Relaxed structures: C2/m CuAl(11-2) on Pm-3m LaPb3(110)

2 cells of CuAl(11-2) on 3 of LaPb3(110), with [132] along [1-11]; the film is strained by −0.1% and −4.4% in the plane and +1.9% along its normal. The learned potential PET-MAD placed the film on the substrate, for up to three pairs of terminations. DFT then relaxed up to 6 Å on each side of the interface, with the rest of the substrate held and the rest of the film rigid, and the same atoms of each slab alone.

The interface (50 Al, 50 Cu, 12 La and 36 Pb atoms), relaxed in r2SCAN+rVV10:
148
Lattice="4.921 6.9593 0 -9.842 6.9593 0 0 0 38.4" pbc="T T F"
Pb -7.381 5.309 6.583
Pb -2.459 5.309 6.583
Pb 2.462 5.309 6.583
Pb -7.383 8.609 6.568
Pb -2.462 8.609 6.568
Pb 2.459 8.609 6.568
Pb 0 0.004 8.005
Pb -4.921 6.963 8.005
Pb 0 6.963 8.005
La -4.922 3.485 8.345
La -0.001 3.485 8.345
La -4.922 10.445 8.345
Pb -7.379 5.241 9.962
Pb -2.458 5.241 9.962
Pb 2.463 5.241 9.962
Pb -7.377 8.685 9.959
Pb -2.456 8.685 9.959
Pb 2.465 8.685 9.959
La 0 0 11.712
Pb -4.921 3.48 11.712
Pb 0 3.48 11.712
La -4.921 6.959 11.712
La 0 6.959 11.712
Pb -4.921 10.439 11.712
Pb -2.46 1.74 13.452
Pb -7.381 5.219 13.452
Pb -2.461 5.219 13.452
Pb 2.461 5.22 13.452
Pb -7.381 8.699 13.452
Pb -2.461 8.699 13.452
La -0.016 3.449 15.141
Pb -4.945 6.951 15.094
Pb 4.904 6.961 15.1
La 0.008 10.429 15.123
Pb 0.006 6.908 15.181
La -4.916 10.418 15.154
Pb 2.468 5.138 16.839
Pb -2.391 8.614 16.819
Pb 2.426 8.715 16.842
Pb -2.432 12.157 16.853
Pb -2.5 5.147 17.06
Pb -7.398 8.796 17.121
La 4.831 6.842 18.407
La -4.86 7.077 18.422
Pb -0.123 3.499 18.591
La 0.185 6.878 18.69
Pb -0.226 10.3 18.697
Pb -4.552 10.546 18.935
Cu -2.141 2.062 19.57
Cu -7.112 5.497 19.579
Cu -2.789 4.551 20.007
Cu -7.663 7.999 20.068
Al 3.309 4.861 20.685
Cu 1.36 3.244 20.766
Cu -3.503 6.744 20.867
Al -1.656 8.434 20.857
Al -5.003 4.81 21.129
Cu 2.501 7.163 21.116
Al -0.147 1.318 21.152
Al -4.246 8.924 21.258
Cu -2.427 10.722 21.283
Cu -1.042 3.622 21.506
Al 0.82 5.377 21.531
Cu -5.922 7.084 21.534
Al -3.305 2.59 21.615
Al -8.221 6.136 21.649
Al -1.754 5.917 22.088
Cu 0.219 7.567 22.147
Al -6.76 9.403 22.114
Cu -4.72 11.045 22.23
Cu 4.324 6.339 22.665
Cu -0.545 9.855 22.715
Cu -1.383 1.639 23.265
Al 0.679 3.241 23.294
Cu -6.292 5.128 23.252
Al -4.155 6.773 23.287
Al 2.129 6.61 23.684
Al -2.789 10.039 23.669
Al -1.956 3.808 23.934
Cu -0.128 5.587 23.889
Cu -5.056 9.066 23.852
Al -6.845 7.278 23.955
Cu -3.705 12.436 24.142
Cu 1.216 8.966 24.166
Al -1.05 7.953 24.266
Al -5.981 11.454 24.304
Al 0.361 0.819 24.687
Al -4.559 4.329 24.706
Cu -7.406 9.417 24.736
Cu -2.472 5.93 24.774
Cu 1.671 4.727 25.293
Cu -3.246 8.206 25.289
Cu 0.88 6.992 25.846
Cu -4.041 10.472 25.846
Al -1.973 1.658 25.881
Al -6.894 5.138 25.881
Al -0.544 4.943 26.282
Al -5.465 8.423 26.282
Cu -2.831 3.984 26.421
Cu -7.752 7.464 26.421
Al 0.316 9.124 26.581
Al -4.605 12.603 26.581
Cu -1.459 7.3 26.739
Cu -6.38 10.78 26.739
Al 1.175 2.862 26.879
Al -3.746 6.342 26.879
Cu -0.25 0.828 27.317
Cu -5.171 4.307 27.317
Al 2.59 6.173 27.264
Al -2.331 9.653 27.264
Cu -1.046 3.086 27.826
Cu -5.967 6.565 27.826
Cu -1.837 5.367 28.365
Cu -6.758 8.846 28.365
Al 0.232 6.924 28.476
Al -4.689 10.403 28.476
Al -3.244 3.332 28.863
Al -8.165 6.812 28.863
Cu -0.616 9.284 28.92
Cu -5.537 12.764 28.92
Al 2.493 4.03 29.122
Al -2.428 7.51 29.122
Cu 0.782 2.201 29.312
Cu -4.139 5.681 29.312
Al -1.511 1.264 29.452
Al -6.432 4.744 29.452
Al -0.278 4.349 29.907
Cu 2.017 6.179 29.877
Al -5.199 7.828 29.907
Cu -2.904 9.659 29.877
Cu 1.112 8.382 30.436
Cu -3.809 11.861 30.436
Cu -4.577 3.711 30.904
Cu -9.498 7.191 30.904
Al -2.337 5.539 31.095
Al -7.258 9.019 31.095
Cu 1.555 4.24 31.515
Cu -3.366 7.72 31.515
Al -1.102 8.68 31.454
Al -6.023 12.16 31.454
Al 0.335 6.394 31.678
Al -4.586 9.873 31.678
Al -2.465 2.995 31.776
Al -7.386 6.474 31.776
Cu 3.026 7.555 31.829
Cu -1.895 11.035 31.829
Al 0.024 2.365 31.927
Al -4.897 5.845 31.927

The strained slab of C2/m CuAl(11-2) alone (50 Al and 50 Cu atoms), relaxed in r2SCAN+rVV10:
100
Lattice="4.921 6.9593 0 -9.842 6.9593 0 0 0 25.6" pbc="T T F"
Cu -1.916 2.232 6.696
Cu -6.838 5.711 6.695
Cu -2.766 4.522 7.214
Cu -7.688 8.001 7.213
Cu 1.274 3.241 7.72
Cu -3.646 6.72 7.72
Al -0.141 1.172 7.895
Al -5.062 4.652 7.894
Al 3.176 4.867 7.905
Al -1.744 8.346 7.904
Al 0.594 5.492 8.017
Al -4.327 8.971 8.019
Cu 2.465 7.201 8.107
Cu -2.456 10.681 8.107
Cu -0.988 3.618 8.538
Cu -5.909 7.097 8.536
Al -3.303 2.564 8.612
Al -8.224 6.044 8.613
Al -1.862 5.907 9.076
Cu 0.194 7.532 9.12
Al -6.782 9.387 9.076
Cu -4.727 11.011 9.12
Cu 4.335 6.329 9.604
Cu -0.586 9.809 9.604
Cu -1.373 1.608 10.151
Al 0.728 3.277 10.218
Cu -6.294 5.088 10.151
Al -4.193 6.756 10.218
Al 2.094 6.538 10.55
Al -2.827 10.018 10.55
Cu -0.157 5.557 10.78
Cu -5.078 9.037 10.78
Al -1.95 3.759 10.886
Al -6.871 7.239 10.886
Cu 1.194 8.92 11.093
Cu -3.727 12.4 11.093
Al -1.091 7.932 11.198
Al -6.012 11.411 11.198
Al 0.345 0.812 11.608
Al -4.576 4.292 11.608
Cu -2.504 5.902 11.695
Cu -7.425 9.381 11.695
Cu 1.652 4.705 12.222
Cu -3.269 8.185 12.222
Al -1.996 1.625 12.8
Al -6.918 5.104 12.8
Cu 0.857 6.959 12.766
Cu -4.064 10.438 12.766
Al -0.567 4.91 13.202
Al -5.488 8.389 13.202
Cu -2.854 3.95 13.341
Cu -7.775 7.43 13.341
Al 0.293 9.09 13.501
Al -4.628 12.57 13.501
Cu -1.482 7.267 13.659
Cu -6.403 10.747 13.659
Al 1.152 2.829 13.799
Al -3.769 6.308 13.799
Cu -0.273 0.794 14.237
Cu -5.194 4.274 14.237
Al 2.567 6.14 14.184
Al -2.354 9.619 14.184
Cu -1.069 3.052 14.747
Cu -5.99 6.532 14.747
Cu -1.86 5.333 15.285
Cu -6.781 8.813 15.285
Al 0.209 6.89 15.396
Al -4.712 10.37 15.396
Al -3.267 3.299 15.783
Al -8.188 6.778 15.783
Cu -0.639 9.251 15.84
Cu -5.56 12.731 15.84
Al 2.47 3.996 16.042
Al -2.451 7.476 16.042
Cu 0.759 2.168 16.232
Cu -4.162 5.648 16.232
Al -1.534 1.231 16.372
Al -6.455 4.71 16.372
Al -0.301 4.315 16.827
Cu 1.994 6.146 16.798
Al -5.222 7.795 16.827
Cu -2.927 9.625 16.798
Cu 1.089 8.348 17.356
Cu -3.832 11.828 17.356
Cu -4.6 3.678 17.824
Cu -9.521 7.158 17.824
Al -2.361 5.505 18.015
Al -7.282 8.985 18.015
Cu 1.532 4.207 18.436
Cu -3.389 7.686 18.436
Al -1.125 8.647 18.374
Al -6.046 12.126 18.374
Al 0.312 6.36 18.598
Al -4.609 9.84 18.598
Al -2.488 2.961 18.696
Al -7.409 6.441 18.696
Cu 3.003 7.522 18.749
Cu -1.918 11.001 18.749
Al 0.001 2.332 18.847
Al -4.92 5.811 18.847

The interface (50 Al, 50 Cu, 12 La and 36 Pb atoms), relaxed in r2SCAN+rVV10:
148
Lattice="4.921 6.9593 0 -9.842 6.9593 0 0 0 38.4" pbc="T T F"
Pb -7.381 5.309 6.518
Pb -2.459 5.309 6.518
Pb 2.462 5.309 6.518
Pb -7.383 8.609 6.503
Pb -2.462 8.609 6.503
Pb 2.459 8.609 6.503
Pb 0 0.004 7.94
Pb -4.921 6.963 7.94
Pb 0 6.963 7.94
La -4.922 3.485 8.28
La -0.001 3.485 8.28
La -4.922 10.445 8.28
Pb -7.379 5.241 9.898
Pb -2.458 5.241 9.898
Pb 2.463 5.241 9.898
Pb -7.377 8.685 9.894
Pb -2.456 8.685 9.894
Pb 2.465 8.685 9.894
La 0 0 11.647
Pb -4.921 3.48 11.647
Pb 0 3.48 11.647
La -4.921 6.959 11.647
La 0 6.959 11.647
Pb -4.921 10.439 11.647
Pb -2.46 1.74 13.387
Pb -7.381 5.219 13.387
Pb -2.461 5.219 13.387
Pb 2.461 5.22 13.387
Pb -7.381 8.699 13.387
Pb -2.461 8.699 13.387
Pb -4.982 6.95 15.004
Pb -0.036 6.965 15.005
La -4.921 3.487 15.092
La 0.024 3.484 15.084
Pb 4.872 6.972 15.085
La -4.94 10.422 15.083
Pb -2.436 5.122 16.807
Pb 2.449 5.248 16.811
Pb -7.405 8.668 16.835
Pb -2.445 8.804 16.836
Pb -2.527 12.197 16.829
Pb -2.444 1.792 16.855
La -4.754 7.02 18.314
La -0.034 7.019 18.306
La -0.019 0.026 18.545
Pb -5.122 10.433 18.533
Pb -0.005 3.616 18.622
Pb -0.328 10.583 18.641
Cu 2.677 5.144 19.723
Cu -2.139 8.694 19.789
Cu -2.944 10.941 20.363
Cu 2.039 7.415 20.461
Al -1.054 2.108 20.784
Al -3.621 2.674 20.832
Al -5.953 5.508 20.761
Cu -1.705 4.444 20.93
Cu -6.644 7.868 20.906
Al -4.327 8.927 20.884
Al 0.638 5.413 20.976
Al -8.418 6.099 21.227
Al -2.54 6.739 21.2
Cu -5.297 11.289 21.218
Cu -0.311 7.77 21.339
Al -7.516 10.178 21.284
Al 3.759 6.566 21.809
Al -1.282 10 21.846
Cu -3.97 4.761 21.899
Cu -8.927 8.251 21.906
Cu -4.775 7.029 22.388
Cu 0.137 3.549 22.493
Cu -5.634 9.276 22.946
Cu -0.729 5.772 22.988
Al 1.448 7.476 22.995
Al -3.576 10.909 23.01
Al -2.14 3.735 23.351
Al -7.03 7.237 23.401
Cu 0.507 9.722 23.511
Cu -4.397 13.221 23.6
Al -1.262 7.925 23.7
Al -6.213 11.429 23.655
Cu -3.033 6.146 23.862
Cu -7.94 9.619 23.895
Al -0.388 1.661 24
Al -5.314 5.139 23.978
Al 1.03 4.996 24.414
Al -3.898 8.458 24.395
Cu -1.836 10.08 24.439
Cu 3.104 6.598 24.469
Cu -2.593 1.919 25.002
Cu -7.498 5.395 25.024
Cu -3.381 4.177 25.557
Al -1.313 5.802 25.591
Cu -8.302 7.656 25.557
Al -6.234 9.282 25.591
Al 0.117 9.087 25.993
Al -4.804 12.567 25.993
Cu 2.751 4.648 26.131
Cu -2.17 8.128 26.131
Al 0.977 2.829 26.292
Al -3.945 6.308 26.292
Cu -0.799 1.006 26.449
Cu -5.72 4.485 26.449
Al 1.836 7.006 26.59
Al -3.085 10.486 26.59
Al -1.656 3.333 26.992
Cu 0.413 4.967 27.031
Al -6.577 6.812 26.992
Cu -4.508 8.447 27.031
Cu -0.386 7.221 27.552
Cu -5.307 10.701 27.552
Cu 3.747 6.022 28.072
Cu -1.174 9.502 28.072
Al -4.01 4.141 28.158
Al -8.931 7.621 28.158
Cu 0.051 2.99 28.65
Al 2.346 3.984 28.581
Cu -4.87 6.47 28.65
Al -2.575 7.463 28.581
Al 3.212 8.15 28.873
Al -1.709 11.63 28.873
Cu 1.428 6.343 29.01
Cu -3.493 9.823 29.01
Al -0.86 5.384 29.162
Al -5.781 8.864 29.162
Al 0.554 8.626 29.499
Al -4.367 12.105 29.499
Cu -2.28 3.338 29.564
Cu -7.201 6.818 29.564
Cu -3.142 5.556 30.167
Cu -8.063 9.036 30.167
Cu 1.019 4.362 30.61
Cu -3.902 7.842 30.61
Al 3.195 6.126 30.725
Al -1.726 9.606 30.725
Al -0.424 2.375 31.173
Al -5.345 5.855 31.173
Cu 2.271 8.327 31.255
Cu -2.65 11.807 31.255
Cu -1.254 4.689 31.529
Cu -6.174 8.169 31.529
Al -3.667 3.663 31.647
Al -8.588 7.143 31.647
Al 0.672 6.406 31.657
Al -1.888 7.066 31.695
Al -4.248 9.886 31.657
Al -6.809 10.546 31.695
Cu -0.028 8.62 32.008
Cu -4.949 12.1 32.008

The strained slab of C2/m CuAl(11-2) alone (50 Al and 50 Cu atoms), relaxed in r2SCAN+rVV10:
100
Lattice="4.921 6.9593 0 -9.842 6.9593 0 0 0 25.6" pbc="T T F"
Cu 2.709 5.244 6.816
Cu -2.21 8.724 6.816
Cu 1.899 7.444 7.249
Cu -3.022 10.923 7.249
Al 0.383 5.456 7.375
Al -4.536 8.935 7.376
Al -1.111 2.07 7.471
Al -6.032 5.55 7.471
Al -3.704 2.708 7.554
Al -8.624 6.188 7.555
Cu -1.823 4.371 7.731
Cu -6.744 7.851 7.732
Al -2.599 6.69 8.034
Cu -0.373 7.789 8.033
Al -7.521 10.17 8.035
Cu -5.295 11.267 8.032
Cu 0.851 1.275 8.644
Cu -4.07 4.755 8.644
Al 3.699 6.604 8.602
Al -1.222 10.084 8.603
Cu 0.099 3.562 9.093
Cu -4.821 7.042 9.092
Cu -0.721 5.782 9.676
Al 1.352 7.451 9.743
Cu -5.642 9.262 9.676
Al -3.569 10.931 9.743
Al -2.155 3.747 10.121
Al -7.075 7.226 10.121
Cu 0.494 9.737 10.297
Cu -4.426 13.218 10.297
Al -1.314 7.936 10.391
Al -6.235 11.416 10.391
Cu 1.853 2.659 10.588
Cu -3.069 6.139 10.588
Al -0.433 1.673 10.717
Al -5.354 5.152 10.717
Al 0.994 4.98 11.119
Al -3.927 8.46 11.119
Cu 3.064 6.598 11.201
Cu -1.858 10.078 11.2
Cu -2.617 1.919 11.749
Cu -7.538 5.399 11.749
Cu -3.418 4.176 12.279
Al -1.35 5.801 12.313
Cu -8.339 7.655 12.279
Al -6.271 9.281 12.313
Al 0.08 9.086 12.715
Al -4.841 12.566 12.715
Cu 2.714 4.647 12.853
Cu -2.207 8.127 12.853
Al 0.94 2.828 13.014
Al -3.981 6.307 13.014
Cu -0.836 1.004 13.172
Cu -5.757 4.484 13.172
Al 1.799 7.005 13.312
Al -3.122 10.485 13.312
Al -1.693 3.332 13.714
Al -6.614 6.811 13.714
Cu 0.376 4.966 13.753
Cu -4.545 8.446 13.753
Cu -0.423 7.22 14.274
Cu -5.344 10.7 14.274
Cu 3.71 6.021 14.794
Cu -1.211 9.501 14.794
Al -4.047 4.14 14.88
Al -8.968 7.62 14.88
Al 2.309 3.983 15.303
Al -2.612 7.462 15.303
Cu 0.014 2.989 15.372
Cu -4.907 6.469 15.372
Al 3.175 8.149 15.595
Al -1.746 11.629 15.595
Cu 1.391 6.342 15.732
Cu -3.53 9.822 15.732
Al -0.897 5.383 15.884
Al -5.818 8.863 15.884
Al 0.517 8.625 16.221
Al -4.404 12.104 16.221
Cu -2.317 3.337 16.286
Cu -7.237 6.817 16.286
Cu -3.179 5.556 16.889
Cu -8.1 9.035 16.889
Cu 0.982 4.361 17.332
Cu -3.939 7.841 17.332
Al 3.158 6.125 17.447
Al -1.763 9.605 17.447
Al -0.461 2.374 17.895
Al -5.382 5.854 17.895
Cu 2.234 8.326 17.977
Cu -2.687 11.806 17.977
Cu -1.29 4.688 18.251
Cu -6.211 8.168 18.251
Al -3.703 3.662 18.369
Al 0.636 6.405 18.38
Al -8.624 7.142 18.369
Al -1.925 7.065 18.416
Al -4.285 9.885 18.38
Al -6.846 10.545 18.416
Cu -0.065 8.619 18.73
Cu -4.986 12.099 18.73

The interface (50 Al, 50 Cu, 12 La and 36 Pb atoms), relaxed in r2SCAN+rVV10:
148
Lattice="4.921 6.9593 0 -9.842 6.9593 0 0 0 40.32" pbc="T T F"
Pb -7.381 5.309 7.365
Pb -2.459 5.309 7.365
Pb 2.462 5.309 7.365
Pb -7.383 8.609 7.351
Pb -2.462 8.609 7.351
Pb 2.459 8.609 7.351
Pb 0 0.004 8.788
Pb -4.921 6.963 8.788
Pb 0 6.963 8.788
La -4.922 3.485 9.128
La -0.001 3.485 9.128
La -4.922 10.445 9.128
Pb -7.379 5.241 10.745
Pb -2.458 5.241 10.745
Pb 2.463 5.241 10.745
Pb -7.377 8.685 10.742
Pb -2.456 8.685 10.742
Pb 2.465 8.685 10.742
La 0 0 12.495
Pb -4.921 3.48 12.495
Pb 0 3.48 12.495
La -4.921 6.959 12.495
La 0 6.959 12.495
Pb -4.921 10.439 12.495
Pb -2.46 1.74 14.235
Pb -7.381 5.219 14.235
Pb -2.461 5.219 14.235
Pb 2.461 5.22 14.235
Pb -7.381 8.699 14.235
Pb -2.461 8.699 14.235
La 0.005 3.445 15.888
Pb -4.88 6.941 15.908
Pb -0.026 6.953 15.916
La 0.02 10.417 15.938
Pb -4.92 13.87 15.87
La -4.967 10.46 15.977
Pb -2.428 5.173 17.587
Pb -7.388 8.564 17.633
Pb 2.474 8.55 17.675
Pb -2.518 8.828 17.685
Pb 2.3 5.216 17.802
Pb -2.365 12.044 17.825
Pb -0.063 3.215 19.215
La -4.848 13.662 19.198
La -4.753 6.924 19.297
Pb -4.586 3.484 19.378
La -0.32 7.04 19.373
Pb -5.418 10.244 19.61
Cu -2.981 9.561 20.737
Al -2.259 1.609 20.915
Al -7.053 5.063 20.921
Cu 2.009 6.137 20.872
Cu 0.196 1.711 21.602
Cu -4.668 5.013 21.643
Al 0.451 4.454 21.658
Al -7.214 8.575 21.651
Al -2.198 5.078 21.828
Al -0.868 9.655 21.804
Cu -6.791 11.052 21.847
Cu -2.05 7.509 21.891
Al 3.975 6.464 22.074
Al -4.581 8.369 22.101
Cu -8.448 6.547 22.39
Al -4.236 11.1 22.351
Cu -3.518 2.993 22.524
Al 0.598 7.404 22.461
Cu -6.067 6.6 22.866
Cu -1.149 3.124 23.025
Cu 1.312 3.062 23.535
Cu -3.668 6.514 23.546
Al 2.152 5.451 23.762
Al -2.709 9.016 23.835
Al -5.098 4.53 24.011
Al -0.117 1.118 24.099
Al -6.205 10.062 24.069
Al -1.402 6.641 24.236
Cu -0.282 8.983 24.209
Cu -5.208 12.469 24.224
Cu -2.56 4.444 24.492
Cu -7.446 7.92 24.453
Al -2.691 1.969 24.637
Al -7.615 5.481 24.569
Al -0.087 4.364 25.035
Cu 0.783 6.889 25.079
Al -4.987 7.84 25.061
Cu -4.135 10.422 25.145
Cu 3.191 6.942 25.644
Cu -1.724 10.458 25.638
Al 1.529 2.484 26.176
Cu -4.263 3.47 26.161
Al -3.413 5.95 26.21
Cu -9.175 6.945 26.175
Al -0.784 8.402 26.621
Al -5.704 11.882 26.621
Cu -0.926 5.927 26.759
Cu -5.847 9.406 26.759
Al -2.05 3.647 26.919
Al -6.971 7.127 26.919
Cu 1.744 8.325 27.077
Cu -3.177 11.805 27.077
Al 1.603 5.85 27.217
Al -3.318 9.329 27.217
Al -0.697 1.333 27.619
Al -5.618 4.813 27.619
Cu 0.149 3.826 27.656
Cu -4.772 7.306 27.656
Cu 2.546 3.826 28.175
Cu -2.376 7.306 28.175
Cu 0.035 7.33 28.701
Cu -4.886 10.809 28.701
Al 0.854 9.834 28.782
Al -4.067 13.314 28.782
Al -1.424 5.311 29.193
Al -6.345 8.791 29.193
Cu -1.587 2.821 29.302
Cu -6.508 6.301 29.302
Al 2.22 7.542 29.503
Al -2.701 11.022 29.503
Cu 1.127 5.235 29.616
Cu -3.794 8.714 29.616
Al 0.971 2.754 29.774
Al -3.95 6.234 29.774
Al 3.574 5.198 30.132
Al -1.347 8.678 30.132
Cu -0.483 0.733 30.222
Cu -5.404 4.212 30.222
Cu -3.024 4.156 30.79
Cu -7.945 7.636 30.79
Cu -0.612 4.22 31.241
Cu -5.533 7.7 31.241
Al 0.203 6.725 31.27
Al -4.718 10.205 31.27
Cu 2.676 6.682 31.837
Cu -2.245 10.162 31.837
Al -1.937 2.205 31.875
Al -6.858 5.685 31.875
Cu 0.496 2.22 32.157
Cu -4.425 5.699 32.157
Al 1.457 4.558 32.266
Al -3.464 8.038 32.266
Al -2.037 5.805 32.392
Al -6.957 9.285 32.392
Al 0.224 10.204 32.468
Al -4.697 13.684 32.468
Cu -1.154 8.128 32.645
Cu -6.075 11.608 32.645
Cu 1.194 8.096 33.058
Cu -3.727 11.576 33.058

The strained slab of C2/m CuAl(11-2) alone (50 Al and 50 Cu atoms), relaxed in r2SCAN+rVV10:
100
Lattice="4.921 6.9593 0 -9.842 6.9593 0 0 0 25.6" pbc="T T F"
Cu 1.99 6.068 6.854
Cu -2.93 9.549 6.854
Al 0.533 4.119 7.122
Al 4.336 6.153 7.096
Al -4.39 7.602 7.124
Al 2.84 8.36 7.141
Al -0.585 9.632 7.097
Al -2.079 11.841 7.141
Cu 0.387 1.569 7.304
Cu -4.531 5.051 7.304
Cu -1.897 7.495 7.573
Cu -6.816 10.975 7.573
Al -2.048 5.073 7.671
Al -6.972 8.553 7.67
Al 0.471 7.362 8.096
Al -4.448 10.844 8.097
Cu -3.482 3.039 8.219
Cu -8.403 6.518 8.219
Cu -1.082 3.059 8.685
Cu -6.004 6.54 8.685
Cu 1.285 2.997 9.281
Al 2.157 5.552 9.316
Cu -3.636 6.477 9.281
Al -2.764 9.033 9.316
Al -0.172 0.98 9.667
Al -5.093 4.46 9.667
Cu -0.313 8.962 9.835
Cu -5.235 12.442 9.835
Al -1.425 6.692 9.978
Al -6.345 10.171 9.977
Cu -2.522 4.405 10.196
Cu -7.443 7.884 10.196
Al -2.705 1.915 10.274
Al -7.627 5.395 10.274
Al -0.047 4.392 10.678
Al -4.968 7.872 10.679
Cu 0.777 6.866 10.769
Cu -4.144 10.346 10.769
Cu 3.182 6.903 11.314
Cu -1.739 10.383 11.314
Cu -4.271 3.425 11.829
Cu -9.192 6.905 11.829
Al 1.476 2.439 11.869
Al -3.445 5.918 11.869
Al -0.794 8.359 12.293
Al -5.715 11.838 12.293
Cu -0.936 5.883 12.431
Cu -5.857 9.362 12.431
Al -2.06 3.603 12.592
Al -6.981 7.083 12.592
Cu 1.734 8.281 12.749
Cu -3.187 11.761 12.749
Al 1.592 5.806 12.89
Al -3.329 9.286 12.89
Al -0.708 1.289 13.292
Cu 0.138 3.782 13.328
Al -5.629 4.769 13.292
Cu -4.783 7.262 13.328
Cu 2.535 3.783 13.848
Cu -2.386 7.262 13.848
Cu 0.025 7.286 14.374
Cu -4.896 10.765 14.374
Al 0.843 9.79 14.454
Al -4.078 13.27 14.454
Al -1.435 5.268 14.866
Al -6.356 8.747 14.866
Cu -1.598 2.777 14.975
Cu -6.519 6.257 14.975
Al 2.209 7.499 15.175
Al -2.712 10.978 15.175
Cu 1.116 5.191 15.288
Cu -3.805 8.67 15.288
Al 0.96 2.71 15.446
Al -3.961 6.19 15.446
Al 3.563 5.154 15.804
Al -1.358 8.634 15.804
Cu -0.494 0.689 15.894
Cu -5.415 4.168 15.894
Cu -3.035 4.112 16.462
Cu -7.956 7.592 16.462
Cu -0.622 4.176 16.913
Al 0.193 6.681 16.942
Cu -5.543 7.656 16.913
Al -4.728 10.161 16.942
Al -1.947 2.161 17.547
Al -6.868 5.641 17.547
Cu 2.666 6.638 17.509
Cu -2.256 10.118 17.509
Cu 0.485 2.176 17.829
Cu -4.436 5.655 17.829
Al 1.446 4.514 17.939
Al -3.475 7.994 17.939
Al -2.047 5.761 18.065
Al -6.968 9.241 18.065
Al 0.213 10.16 18.14
Al -4.708 13.64 18.14
Cu -1.164 8.084 18.317
Cu -6.085 11.564 18.317
Cu 1.183 8.052 18.73
Cu -3.738 11.532 18.73
